Relaxed point defects in LaMg6Ga2 (P4/mmm)

Each is one defect in a periodic cell, named by the atoms that it adds and removes. Nearby atoms may have rearranged, and its site needn't be the most stable one. Unless it was free, the lattice is the bulk crystal's, which may come from another functional.

One interstitial H atom (Ga8HLa4Mg24), relaxed in r2SCAN with the lattice free:
37
Lattice="8.9312 0 0 -4.4656 -4.4656 10.2863 -17.8624 -17.8625 20.5727" pbc="T T T"
Mg 0.003 -2.299 2.808
Mg 4.469 -2.266 2.854
Mg -2.206 -2.28 5.11
Mg 2.213 -2.28 5.11
Mg 0.003 -4.49 5.194
Mg -2.241 -4.49 7.405
Mg 2.247 -4.49 7.405
Ga -6.695 -6.723 9.016
Ga -2.23 -6.723 9.016
La -4.462 -4.49 10.276
La 0.003 -4.49 10.275
Ga -2.207 -6.7 11.495
Ga 2.213 -6.7 11.495
H -4.462 -8.956 12.647
Mg -8.928 -11.18 13.14
Mg -4.462 -11.146 13.095
Mg -6.653 -8.956 13.095
Mg -2.271 -8.956 13.095
Mg -6.672 -11.165 15.396
Mg -2.253 -11.165 15.396
Mg -8.928 -8.956 15.401
Mg -11.159 -13.421 17.669
Mg -6.697 -13.421 17.669
Mg -8.928 -11.19 17.669
Mg -4.462 -11.2 17.692
Ga -15.627 -15.653 19.303
Ga -11.16 -15.653 19.303
La -13.393 -13.421 20.562
La -8.928 -13.421 20.583
Ga -15.604 -15.677 21.782
Ga -11.183 -15.677 21.782
Mg -15.635 -17.887 23.426
Mg -11.152 -17.887 23.426
Mg -17.859 -17.887 25.688
Mg -13.393 -17.887 25.685
Mg -17.859 -20.108 27.978
Mg -13.393 -20.117 27.955

One interstitial C atom (CGa16La8Mg48), relaxed in r2SCAN with the lattice free:
73
Lattice="-8.9623 -8.9647 0 8.9623 0 -10.2065 17.9246 -17.9295 -20.4129" pbc="T T T"
Mg 15.699 -20.193 -25.529
Mg 13.445 -24.656 -23.278
Mg 13.454 -20.174 -23.276
Mg 17.935 -20.199 -23.278
Mg 15.698 -17.923 -23.273
Mg 20.172 -17.923 -23.273
Mg 17.935 -15.691 -23.254
Mg 20.172 -13.46 -23.273
Mg 15.659 -22.376 -23.246
Ga 11.222 -20.198 -21.66
Ga 15.686 -20.149 -21.66
Ga 11.218 -24.656 -21.622
Ga 15.69 -15.691 -21.622
La 8.973 -22.407 -20.398
La 13.454 -17.914 -20.426
La 13.454 -13.468 -20.426
Ga 11.222 -20.149 -19.193
Ga 11.218 -15.691 -19.231
Ga 15.686 -11.184 -19.193
Ga 15.715 -15.691 -19.136
Mg 6.697 -22.376 -17.606
Mg 8.973 -20.199 -17.575
Mg 6.736 -17.923 -17.579
Mg 11.21 -17.923 -17.579
Mg 8.973 -15.691 -17.598
Mg 13.445 -15.691 -17.574
Mg 11.21 -13.46 -17.579
Mg 13.454 -11.209 -17.576
Mg 4.496 -22.414 -15.323
Mg 8.973 -17.931 -15.323
Mg 6.744 -15.691 -15.323
Mg 11.201 -15.691 -15.323
Mg 8.973 -13.451 -15.323
Mg 11.209 -11.19 -15.323
Mg 13.449 -8.969 -15.323
Mg 4.5 -15.691 -13.072
Mg 6.736 -13.46 -13.067
Mg 4.491 -11.209 -13.07
Mg 8.973 -11.184 -13.071
Mg 8.973 -6.727 -13.13
Mg 6.697 -9.007 -13.04
Mg 11.248 -9.007 -13.04
Mg 11.248 -4.447 -13.04
Ga 2.231 -15.691 -11.51
Ga 2.259 -11.184 -11.453
Ga 6.724 -11.234 -11.453
Ga 6.752 -6.727 -11.51
La 0.01 -8.975 -10.192
La 8.973 -8.975 -10.247
La 4.491 -8.95 -10.22
La 4.491 -4.503 -10.22
La 8.973 -4.478 -10.247
Ga 2.259 -11.234 -8.986
Ga 6.727 -6.727 -9.024
Ga 6.724 -2.269 -8.986
Ga 2.231 -6.727 -8.929
Mg -2.227 -13.46 -7.373
Mg 0.01 -11.184 -7.368
Mg -2.265 -9.007 -7.4
Mg 2.286 -9.007 -7.4
Mg 4.5 -6.727 -7.368
Mg 2.286 -4.447 -7.4
Mg 4.491 -2.244 -7.37
Mg 0.01 -6.727 -7.309
Mg -2.226 -11.19 -5.116
Mg -4.466 -8.969 -5.116
Mg 0.01 -8.917 -5.116
Mg -2.168 -6.727 -5.116
C 0.01 -6.727 -5.116
Mg 2.189 -6.727 -5.116
Mg 0.01 -4.536 -5.116
Mg 4.487 -4.484 -5.116
Mg 2.246 -2.263 -5.116

One interstitial B atom (BGa16La8Mg48), relaxed in r2SCAN with the lattice free:
73
Lattice="-8.9438 -8.9489 0 8.9438 0 -10.2921 17.8875 -17.8978 -20.5841" pbc="T T T"
Mg 15.624 -24.612 -25.743
Mg 17.898 -22.325 -25.743
Mg 13.414 -24.612 -23.463
Mg 13.426 -20.138 -23.463
Mg 17.898 -20.143 -23.462
Mg 15.666 -17.895 -23.466
Mg 20.129 -17.895 -23.466
Mg 17.898 -15.664 -23.458
Mg 20.129 -13.432 -23.466
Mg 15.65 -22.351 -23.448
Ga 11.193 -24.612 -21.817
Ga 11.194 -20.154 -21.834
Ga 15.658 -20.122 -21.834
Ga 15.659 -15.664 -21.817
La 13.426 -17.887 -20.597
La 13.426 -13.44 -20.597
La 17.898 -13.419 -20.597
Ga 11.194 -20.122 -19.361
Ga 11.193 -15.664 -19.378
Ga 15.658 -11.173 -19.361
Ga 15.665 -15.664 -19.336
Mg 6.707 -22.351 -17.747
Mg 8.954 -20.143 -17.732
Mg 6.722 -17.895 -17.729
Mg 11.186 -17.895 -17.729
Mg 8.954 -15.664 -17.737
Mg 13.414 -15.664 -17.732
Mg 11.186 -13.432 -17.729
Mg 13.426 -11.189 -17.732
Mg 6.706 -20.138 -15.451
Mg 4.491 -17.91 -15.451
Mg 8.954 -17.894 -15.451
Mg 6.722 -15.664 -15.451
Mg 11.186 -15.664 -15.451
Mg 8.954 -13.433 -15.451
Mg 13.417 -13.417 -15.451
Mg 11.202 -11.189 -15.451
Mg 8.954 -9.002 -15.451
Mg 11.228 -6.715 -15.451
Mg 4.494 -15.664 -13.171
Mg 6.722 -13.432 -13.174
Mg 4.482 -11.189 -13.171
Mg 8.954 -11.184 -13.17
Mg 6.707 -8.976 -13.156
Mg 11.202 -8.976 -13.156
Mg 8.954 -6.715 -13.159
Mg 11.202 -4.454 -13.156
Ga 2.243 -15.664 -11.566
Ga 6.722 -6.715 -11.566
Ga 2.25 -11.173 -11.542
Ga 6.714 -11.205 -11.542
La 8.954 -8.959 -10.306
La 4.482 -8.938 -10.305
La 4.482 -4.491 -10.305
La 8.954 -4.47 -10.306
Ga 2.25 -11.205 -9.069
Ga 6.716 -6.715 -9.086
Ga 6.714 -2.256 -9.069
Ga 2.243 -6.715 -9.044
Mg -2.237 -8.976 -7.455
Mg 2.258 -8.976 -7.455
Mg 0.01 -6.715 -7.452
Mg 2.258 -4.454 -7.455
Mg -2.221 -13.432 -7.437
Mg 0.01 -11.184 -7.44
Mg 4.494 -6.715 -7.44
Mg 4.482 -2.24 -7.44
Mg -4.453 -13.417 -5.159
Mg -2.238 -11.189 -5.159
B 0.01 -6.715 -5.159
Mg 2.259 -2.24 -5.159
Mg 4.474 -0.012 -5.159
La 0.01 -0.01 -0.012

One interstitial P atom (Ga16La8Mg48P), relaxed in r2SCAN with the lattice free:
73
Lattice="-8.9709 -8.9581 0 0 8.958 -10.347 17.9418 17.9161 -20.694" pbc="T T T"
Ga 11.251 20.153 -29.777
Ga 15.686 24.614 -29.812
Mg 8.973 15.676 -28.199
Mg 11.243 17.876 -28.192
Mg 13.497 20.153 -28.184
Mg 15.71 22.39 -28.173
Mg 4.514 13.463 -25.873
Mg 8.973 13.454 -25.873
Mg 8.973 17.672 -25.873
Mg 11.449 20.153 -25.873
Mg 6.739 13.432 -23.573
Mg 11.243 17.876 -23.553
Mg 13.497 20.153 -23.561
Mg 8.973 15.676 -23.547
Ga 2.28 11.195 -21.968
Ga 6.743 11.195 -21.916
Ga 6.715 15.656 -21.933
Ga 11.231 15.656 -21.933
La 4.488 8.967 -20.699
La 4.488 13.422 -20.699
La 8.973 13.454 -20.699
La 8.973 17.893 -20.699
Ga 11.231 15.691 -19.465
Ga 6.695 11.195 -19.43
Mg 8.973 11.195 -18.005
Mg 0.002 6.713 -17.852
Mg 4.488 6.716 -17.836
Mg 6.703 8.918 -17.845
Mg 2.236 8.957 -17.826
Mg 4.449 11.195 -17.837
Mg 6.703 13.471 -17.845
Mg 11.243 13.471 -17.845
Mg 0.002 4.717 -15.526
Mg 2.274 6.724 -15.526
Mg 6.701 6.707 -15.526
Mg 0.002 8.935 -15.526
Mg 4.461 8.926 -15.526
Mg 6.497 11.195 -15.526
P 8.973 11.195 -15.526
Mg -2.268 4.513 -13.206
Mg 2.272 4.513 -13.206
Mg 0.002 6.713 -13.2
Mg 4.488 6.716 -13.216
Mg 6.703 8.918 -13.206
Mg 2.236 8.957 -13.226
Mg 4.449 11.195 -13.214
Mg 8.973 11.195 -13.046
Ga -2.276 2.236 -11.621
Ga 2.26 6.733 -11.586
La -4.483 0.009 -10.352
La -4.483 4.464 -10.352
La 0.002 4.496 -10.352
La 0.002 8.935 -10.352
Ga -2.228 2.236 -9.135
Ga 2.232 2.236 -9.135
Ga 2.26 6.698 -9.118
Ga 6.715 6.733 -9.118
Mg -4.483 -2.243 -7.489
Mg -2.232 -0.001 -7.479
Mg 0.002 2.236 -7.478
Mg 2.236 4.474 -7.479
Mg -4.51 -4.453 -5.179
Mg -6.697 -2.251 -5.179
Mg -2.27 -2.234 -5.179
Mg -4.457 -0.032 -5.179
Mg -2.232 2.236 -5.179
Mg 2.237 2.237 -5.179
Mg -6.735 -4.484 -2.879
Mg -4.483 -2.243 -2.869
Mg -2.232 -0.001 -2.879
Mg 0.002 2.237 -2.879
Ga -6.739 -6.722 -1.222
Ga -2.256 -2.225 -1.239

One interstitial N atom (Ga16La8Mg48N), relaxed in r2SCAN with the lattice free:
73
Lattice="-8.9939 -9.0024 0 8.9939 0 -10.0853 17.9879 -18.0049 -20.1706" pbc="T T T"
Mg 15.714 -24.756 -25.23
Mg 17.985 -22.512 -25.23
Mg 22.475 -18.012 -25.23
Mg 13.481 -24.756 -22.985
Mg 15.725 -22.516 -23.004
Mg 17.978 -20.254 -23.013
Mg 13.481 -20.223 -23.017
Mg 15.771 -18.042 -22.983
Mg 20.231 -17.993 -23.004
Mg 17.987 -15.753 -23.014
Mg 20.231 -13.513 -23.004
Ga 15.71 -15.753 -21.487
Ga 11.228 -24.756 -21.378
Ga 11.226 -20.274 -21.422
Ga 15.735 -20.274 -21.422
La 13.481 -18.009 -20.226
La 17.978 -17.993 -20.188
La 17.978 -13.513 -20.188
Ga 11.226 -20.235 -18.953
Ga 11.228 -15.753 -18.997
Ga 15.733 -15.753 -18.997
Ga 15.735 -11.272 -18.953
Mg 6.731 -22.516 -17.371
Mg 8.984 -20.254 -17.362
Mg 6.777 -18.042 -17.392
Mg 11.237 -17.993 -17.371
Mg 8.993 -15.753 -17.361
Mg 13.481 -15.753 -17.39
Mg 11.237 -13.513 -17.372
Mg 13.481 -11.221 -17.359
Mg 6.726 -20.233 -15.145
Mg 8.976 -17.997 -15.145
Mg 6.631 -15.753 -15.145
Mg 11.248 -15.753 -15.145
Mg 8.976 -13.509 -15.145
Mg 13.481 -13.495 -15.145
Mg 11.242 -11.231 -15.145
Mg 13.481 -8.905 -15.145
Mg 11.337 -6.751 -15.145
N 13.481 -6.751 -15.145
Mg 13.481 -4.597 -15.145
Mg 4.487 -15.753 -13.001
Mg 6.777 -13.465 -12.898
Mg 4.487 -11.283 -12.931
Mg 8.984 -11.252 -12.928
Mg 6.731 -8.991 -12.918
Mg 11.191 -9.039 -12.898
Mg 8.974 -6.751 -12.929
Mg 11.191 -4.462 -12.898
Ga 2.257 -15.753 -11.401
Ga 2.232 -11.232 -11.337
Ga 6.741 -11.232 -11.337
Ga 6.739 -6.751 -11.293
La 4.487 -13.497 -10.14
La 4.487 -9.007 -10.064
La 8.984 -8.991 -10.102
La 4.487 -4.495 -10.064
La 8.984 -4.511 -10.102
Ga 2.232 -11.272 -8.868
Ga 6.741 -2.23 -8.868
Ga 2.257 -6.751 -8.803
Ga 6.716 -6.751 -8.803
Mg -2.217 -13.465 -7.307
Mg -0.01 -11.252 -7.277
Mg -2.263 -8.991 -7.286
Mg 2.197 -9.039 -7.307
Mg -0.02 -6.751 -7.276
Mg 2.197 -4.462 -7.307
Mg 4.487 -2.281 -7.273
Mg 4.487 -6.751 -7.204
Mg -2.268 -11.273 -5.06
Mg -0.003 -8.995 -5.06
Mg 2.248 -2.271 -5.06

One interstitial O atom (Ga16La8Mg48O), relaxed in r2SCAN with the lattice free:
73
Lattice="-8.997 -8.997 0 8.997 0 -10.0932 17.9941 -17.9941 -20.1865" pbc="T T T"
Mg 20.257 -20.239 -25.252
Mg 15.721 -24.7 -25.217
Mg 13.503 -24.735 -23.023
Mg 15.756 -22.483 -23.023
Mg 13.509 -20.235 -23.023
Mg 18.004 -20.244 -23.039
Mg 15.748 -17.987 -23.039
Mg 20.261 -17.987 -23.039
Mg 18.004 -15.73 -23.039
Mg 20.253 -13.491 -23.023
Ga 11.256 -24.736 -21.455
Ga 15.756 -20.235 -21.455
Ga 15.756 -15.738 -21.455
Ga 11.254 -20.233 -21.441
La 9.007 -22.501 -20.187
La 13.522 -17.987 -20.187
La 13.506 -13.488 -20.174
Ga 11.255 -20.235 -18.966
Ga 11.255 -15.739 -18.966
Ga 15.74 -15.723 -18.978
Ga 15.757 -11.238 -18.966
Mg 6.766 -22.497 -17.382
Mg 9.007 -20.241 -17.376
Mg 6.753 -17.987 -17.376
Mg 11.262 -17.987 -17.376
Mg 9.007 -15.733 -17.376
Mg 13.517 -15.745 -17.382
Mg 11.249 -13.477 -17.382
Mg 13.495 -11.231 -17.382
Mg 6.755 -20.239 -15.159
Mg 9.007 -17.987 -15.158
Mg 6.755 -15.734 -15.159
Mg 11.26 -15.734 -15.159
Mg 9.007 -13.459 -15.174
Mg 13.506 -13.488 -15.169
Mg 13.477 -8.99 -15.174
Mg 6.724 -11.273 -15.124
Mg 11.291 -11.273 -15.124
Mg 9.007 -8.99 -15.135
Mg 11.291 -6.706 -15.124
Mg 4.512 -15.738 -12.93
Mg 6.759 -13.491 -12.93
Mg 4.506 -11.238 -12.93
Mg 9.007 -11.231 -12.942
Mg 6.766 -8.99 -12.942
Mg 11.249 -8.99 -12.942
Mg 9.007 -6.748 -12.942
Mg 11.256 -4.489 -12.93
Ga 2.259 -11.238 -11.361
Ga 2.257 -15.74 -11.348
Ga 6.761 -11.236 -11.348
Ga 6.761 -6.743 -11.348
La 0.01 -13.472 -10.094
La 0.01 -8.99 -10.073
La 4.493 -8.99 -10.094
La 9.007 -8.99 -10.112
La 4.509 -4.491 -10.08
Ga 2.275 -11.254 -8.885
Ga 2.275 -6.726 -8.885
Ga 6.759 -6.742 -8.873
Ga 6.743 -2.257 -8.885
Mg -2.231 -13.477 -7.288
Mg 0.01 -11.12 -7.301
Mg -2.12 -8.99 -7.301
Mg 2.141 -8.99 -7.301
Mg 0.01 -6.859 -7.301
Mg 4.498 -6.748 -7.288
Mg 2.252 -4.503 -7.288
Mg 4.52 -2.234 -7.288
O 0.01 -8.99 -7.086
Mg -4.459 -8.99 -5.081
Mg 0.01 -4.52 -5.081
Mg 4.509 -4.491 -5.075
